Relaxed structures from a DFT study of these cases:
- Mo in place of one Rh atom in the top plane of the stepped Rh(211) surface
- Mo in place of one Rh atom 0.7 Å below the stepped Rh(211) surface
- Mo in place of one Rh atom 2.2 Å below the stepped Rh(211) surface
- Mo in place of one Rh atom 4.5 Å below the stepped Rh(211) surface

They can include metastable forms, forms that only their symmetry keeps from distorting, and reference structures, such as a clean host or a free molecule. Many lattices were held, and may come from another functional. Learned potentials proposed many of the starting structures, and made any amorphous part.

A slab (1 Mo and 55 Rh atoms), relaxed in rev-vdW-DF2 with the first 16 atoms held:
56
Lattice="8.5123 0 0 -1.7025 8.3403 0 0 0 23.6" pbc="T T F"
Rh 4.256 1.738 5.5
Rh 5.959 3.823 5.5
Rh -0.851 5.908 5.5
Rh 0.851 7.993 5.5
Rh 6.81 1.39 6.277
Rh 0 3.475 6.277
Rh 1.702 5.56 6.277
Rh 3.405 7.645 6.277
Rh 0.851 1.042 7.054
Rh 2.554 3.128 7.054
Rh 4.256 5.213 7.054
Rh 5.959 7.298 7.054
Rh 3.405 0.695 7.831
Rh 5.107 2.78 7.831
Rh 6.81 4.865 7.831
Rh 0 6.95 7.831
Rh 5.976 0.335 8.578
Rh 7.677 2.418 8.578
Rh 0.871 4.505 8.573
Rh 2.57 6.586 8.573
Rh 1.713 2.075 9.376
Rh 3.415 4.162 9.384
Rh 5.119 6.247 9.376
Rh -1.694 8.333 9.379
Rh 4.264 1.729 10.142
Rh 5.969 3.817 10.142
Rh -0.845 5.905 10.141
Rh 0.856 7.987 10.141
Rh 6.812 1.388 10.894
Rh 0.01 3.483 10.883
Rh 1.709 5.555 10.904
Rh 3.399 7.633 10.883
Rh 0.846 1.04 11.7
Rh 2.548 3.123 11.705
Rh 4.26 5.22 11.705
Rh 5.961 7.303 11.7
Rh 5.101 2.785 12.446
Rh 3.393 0.698 12.45
Rh 6.805 4.877 12.45
Rh -0.002 6.952 12.452
Rh 5.971 0.347 13.236
Rh 7.664 2.42 13.236
Rh 0.861 4.507 13.214
Rh 2.567 6.595 13.214
Rh 1.693 2.079 14.056
Rh 3.417 4.161 14.064
Rh 5.112 6.266 14.056
Rh 8.494 0.015 14.166
Rh -0.857 5.896 14.741
Rh 0.862 8.001 14.741
Rh 4.288 1.751 14.751
Rh 5.952 3.789 14.751
Mo 6.812 1.388 15.387
Rh -0.047 3.479 15.477
Rh 1.672 5.585 15.46
Rh 3.392 7.691 15.478

A slab (1 Mo and 55 Rh atoms), relaxed in rev-vdW-DF2 with the first 16 atoms held:
56
Lattice="8.5123 0 0 -1.7025 8.3403 0 0 0 23.6" pbc="T T F"
Rh 4.256 1.738 5.5
Rh 5.959 3.823 5.5
Rh -0.851 5.908 5.5
Rh 0.851 7.993 5.5
Rh 6.81 1.39 6.277
Rh 0 3.475 6.277
Rh 1.702 5.56 6.277
Rh 3.405 7.645 6.277
Rh 0.851 1.042 7.054
Rh 2.554 3.128 7.054
Rh 4.256 5.213 7.054
Rh 5.959 7.298 7.054
Rh 3.405 0.695 7.831
Rh 5.107 2.78 7.831
Rh 6.81 4.865 7.831
Rh 0 6.95 7.831
Rh 5.974 0.335 8.581
Rh 7.679 2.415 8.583
Rh 0.87 4.502 8.586
Rh 2.574 6.589 8.583
Rh 1.715 2.076 9.382
Rh 3.417 4.16 9.382
Rh 5.115 6.249 9.379
Rh -1.695 8.334 9.379
Rh 4.263 1.732 10.145
Rh 5.975 3.827 10.12
Rh -0.839 5.898 10.134
Rh 0.85 7.976 10.12
Rh 6.811 1.386 10.91
Rh -0.002 3.47 10.913
Rh 1.707 5.563 10.913
Rh 3.409 7.645 10.91
Rh 0.849 1.044 11.701
Rh 2.55 3.131 11.706
Rh 4.254 5.215 11.701
Rh 5.975 7.284 11.69
Rh 6.798 4.869 12.443
Rh -0.006 6.962 12.443
Rh 3.402 0.712 12.487
Rh 5.09 2.78 12.487
Rh 5.967 0.341 13.229
Rh 7.658 2.425 13.231
Rh 0.863 4.508 13.23
Rh 2.56 6.607 13.231
Rh 5.125 6.243 14.046
Rh -1.687 8.326 14.046
Rh 1.721 2.091 14.079
Rh 3.403 4.151 14.08
Mo 4.303 1.699 14.682
Rh -0.851 5.907 14.741
Rh 5.95 3.819 14.759
Rh 0.853 8.001 14.759
Rh 6.749 1.435 15.48
Rh -0.039 3.515 15.466
Rh 1.656 5.591 15.466
Rh 3.348 7.696 15.48

A slab (1 Mo and 55 Rh atoms), relaxed in rev-vdW-DF2 with the first 16 atoms held:
56
Lattice="8.5123 0 0 -1.7025 8.3403 0 0 0 23.6" pbc="T T F"
Rh 4.256 1.738 5.5
Rh 5.959 3.823 5.5
Rh -0.851 5.908 5.5
Rh 0.851 7.993 5.5
Rh 6.81 1.39 6.277
Rh 0 3.475 6.277
Rh 1.702 5.56 6.277
Rh 3.405 7.645 6.277
Rh 0.851 1.042 7.054
Rh 2.554 3.128 7.054
Rh 4.256 5.213 7.054
Rh 5.959 7.298 7.054
Rh 3.405 0.695 7.831
Rh 5.107 2.78 7.831
Rh 6.81 4.865 7.831
Rh 0 6.95 7.831
Rh 5.978 0.332 8.584
Rh 7.683 2.419 8.563
Rh 0.872 4.501 8.586
Rh 2.571 6.584 8.563
Rh 1.713 2.072 9.381
Rh 3.42 4.163 9.381
Rh 5.121 6.249 9.38
Rh -1.693 8.328 9.38
Rh 4.269 1.727 10.141
Rh 5.968 3.815 10.145
Rh -0.83 5.89 10.133
Rh 0.86 7.985 10.145
Rh 6.806 1.383 10.912
Rh 0.004 3.468 10.911
Rh 1.71 5.558 10.911
Rh 3.411 7.651 10.912
Rh 0.835 1.042 11.692
Rh 2.553 3.128 11.7
Rh 4.253 5.229 11.692
Rh 5.942 7.311 11.719
Rh 6.8 4.869 12.447
Rh -0.006 6.959 12.447
Rh 3.419 0.698 12.461
Rh 5.108 2.766 12.461
Rh 7.662 2.397 13.222
Rh 0.861 4.509 13.219
Rh 2.589 6.609 13.222
Mo 5.949 0.355 13.303
Rh 1.704 2.066 14.047
Rh 3.424 4.172 14.047
Rh 5.124 6.247 14.044
Rh -1.691 8.326 14.044
Rh -0.849 5.906 14.722
Rh 4.25 1.742 14.765
Rh 5.968 3.793 14.755
Rh 0.883 7.989 14.755
Rh -0.019 3.514 15.447
Rh 1.661 5.571 15.447
Rh 6.774 1.411 15.476
Rh 3.377 7.676 15.476

A slab (1 Mo and 55 Rh atoms), relaxed in rev-vdW-DF2 with the first 16 atoms held:
56
Lattice="8.5123 0 0 -1.7025 8.3403 0 0 0 23.6" pbc="T T F"
Rh 4.256 1.738 5.5
Rh 5.959 3.823 5.5
Rh -0.851 5.908 5.5
Rh 0.851 7.993 5.5
Rh 6.81 1.39 6.277
Rh 0 3.475 6.277
Rh 1.702 5.56 6.277
Rh 3.405 7.645 6.277
Rh 0.851 1.042 7.054
Rh 2.554 3.128 7.054
Rh 4.256 5.213 7.054
Rh 5.959 7.298 7.054
Rh 3.405 0.695 7.831
Rh 5.107 2.78 7.831
Rh 6.81 4.865 7.831
Rh 0 6.95 7.831
Rh 5.981 0.345 8.603
Rh 7.668 2.411 8.603
Rh 0.866 4.503 8.578
Rh 2.571 6.592 8.578
Rh -0.001 0.001 9.39
Rh 1.696 2.08 9.375
Rh 3.411 4.165 9.387
Rh 5.111 6.262 9.375
Rh -0.847 5.901 10.145
Rh 0.859 7.99 10.145
Rh 4.273 1.731 10.151
Rh 5.969 3.808 10.151
Mo 6.806 1.393 10.91
Rh -0.003 3.466 10.912
Rh 1.704 5.559 10.911
Rh 3.414 7.65 10.912
Rh 0.836 1.043 11.698
Rh 2.554 3.129 11.709
Rh 4.255 5.212 11.709
Rh 5.955 7.312 11.698
Rh 5.11 2.778 12.449
Rh -0.009 6.957 12.449
Rh 3.413 0.7 12.462
Rh 6.806 4.856 12.462
Rh 5.984 0.347 13.221
Rh 7.666 2.407 13.221
Rh 0.863 4.504 13.229
Rh 2.57 6.594 13.229
Rh 1.713 2.08 14.068
Rh 3.406 4.169 14.099
Rh 5.115 6.246 14.068
Rh -1.698 8.337 14.073
Rh 4.26 1.736 14.748
Rh 5.961 3.819 14.748
Rh -0.856 5.91 14.735
Rh 0.848 7.997 14.735
Rh 6.775 1.419 15.469
Rh -0.021 3.526 15.483
Rh 1.656 5.598 15.464
Rh 3.351 7.656 15.483
